Relaxed structures: I41/amd Sn(110) on P63/mmc Ru(10-10)

5 cells of Sn(110) on 6 of Ru(10-10), with [1-10] along [0001]; the film is strained by +3.4% and +1.7% in the plane and −1.7% along its normal. The learned potential PET-MAD placed the film on the substrate, for up to three pairs of terminations. DFT then relaxed up to 6 Å on each side of the interface, with the rest of the substrate held and the rest of the film rigid, and the same atoms of each slab alone.

The interface (Ru60Sn30), relaxed in r2SCAN+rVV10:
90
Lattice="0 8.5338 0 -8.0975 -4.2669 0 0 0 35.84" pbc="T T F"
Ru -8.097 -1.071 7.09
Ru -5.397 -1.071 7.09
Ru -2.698 -1.071 7.09
Ru -8.097 3.196 7.09
Ru -5.397 3.196 7.09
Ru -2.698 3.196 7.09
Ru -6.746 -3.204 7.752
Ru -6.746 1.063 7.752
Ru -4.047 1.063 7.752
Ru -1.348 1.063 7.752
Ru -4.047 5.33 7.752
Ru -1.348 5.33 7.752
Ru -6.749 -1.068 9.276
Ru -4.05 -1.068 9.276
Ru -6.749 3.199 9.276
Ru -4.05 3.199 9.276
Ru -1.35 3.199 9.276
Ru -1.35 7.466 9.276
Ru -5.399 1.065 10.045
Ru -2.699 1.065 10.045
Ru 0 1.065 10.045
Ru -5.399 5.332 10.045
Ru -2.699 5.332 10.045
Ru 0 5.332 10.045
Ru -5.399 -1.067 11.63
Ru -2.7 -1.067 11.63
Ru -5.399 3.2 11.63
Ru -2.7 3.2 11.63
Ru -0.001 3.2 11.63
Ru -0.001 7.466 11.63
Ru -6.748 -3.197 12.393
Ru -6.749 1.061 12.391
Ru -4.051 1.056 12.392
Ru -1.351 1.06 12.393
Ru -4.048 5.341 12.393
Ru -1.35 5.336 12.391
Ru -4.05 3.198 13.941
Ru -6.758 -1.074 13.981
Ru -4.049 -1.072 13.996
Ru -6.743 3.203 13.954
Ru -1.357 3.194 13.953
Ru -1.343 7.466 13.982
Ru -5.404 1.049 14.741
Ru -2.705 1.05 14.747
Ru -0.003 1.061 14.748
Ru -2.698 5.339 14.748
Ru -0.002 5.325 14.733
Ru -5.396 5.341 14.755
Ru -8.08 3.194 16.218
Ru -5.391 3.195 16.166
Ru -2.712 3.195 16.167
Ru -0.02 3.192 16.221
Ru -5.41 -1.079 16.288
Ru -2.689 -1.075 16.285
Ru -6.749 1.085 17.018
Ru -4.051 1.098 17.024
Ru -1.353 1.08 17.038
Ru -1.354 5.305 17.029
Ru -6.748 -3.221 17.052
Ru -4.05 5.29 17.05
Sn -7.194 -1.028 18.729
Sn -4.048 -1.05 18.723
Sn -0.895 7.455 18.725
Sn -5.707 3.18 18.752
Sn -2.381 3.23 18.754
Sn -6.826 -3.292 20.784
Sn -5.135 1.015 20.841
Sn -1.891 1.018 20.812
Sn -3.635 5.227 20.802
Sn -0.352 5.25 20.806
Sn -5.694 -1.276 22.818
Sn -2.435 -1.278 22.806
Sn -7.285 3.001 22.832
Sn -0.821 3.016 22.849
Sn -4.051 3.016 22.866
Sn -6.571 0.843 24.839
Sn -3.332 0.843 24.839
Sn -0.093 0.843 24.839
Sn -4.952 5.11 24.839
Sn -1.713 5.11 24.839
Sn -7.377 -1.294 26.92
Sn -4.138 -1.293 26.92
Sn -5.757 2.973 26.92
Sn -2.518 2.974 26.92
Sn -0.899 7.24 26.92
Sn -6.59 -3.435 28.842
Sn -4.97 0.832 28.842
Sn -1.731 0.832 28.842
Sn -3.351 5.099 28.842
Sn -0.112 5.099 28.842

The strained slab of I41/amd Sn(110) alone (Sn30), relaxed in r2SCAN+rVV10:
30
Lattice="0 8.5338 0 -8.0975 -4.2669 0 0 0 23.04" pbc="T T F"
Sn -5.13 -1.81 6.463
Sn -6.749 2.457 6.463
Sn -3.51 2.456 6.463
Sn -0.271 2.457 6.463
Sn -1.891 6.723 6.463
Sn -5.124 0.539 8.335
Sn -1.885 0.539 8.335
Sn -6.743 4.806 8.335
Sn -3.504 4.806 8.335
Sn -0.265 4.806 8.335
Sn -6.396 -1.56 10.524
Sn -3.158 -1.56 10.524
Sn -8.016 2.707 10.524
Sn -4.777 2.707 10.524
Sn -1.538 2.707 10.524
Sn -6.779 0.725 12.512
Sn -3.539 0.725 12.512
Sn -0.3 0.725 12.512
Sn -5.159 4.992 12.512
Sn -1.92 4.992 12.512
Sn -7.584 -1.412 14.593
Sn -4.345 -1.412 14.593
Sn -5.964 2.855 14.593
Sn -2.725 2.855 14.593
Sn -1.106 7.122 14.593
Sn -6.797 -3.553 16.516
Sn -5.178 0.714 16.516
Sn -1.939 0.713 16.516
Sn -3.558 4.98 16.516
Sn -0.319 4.98 16.516
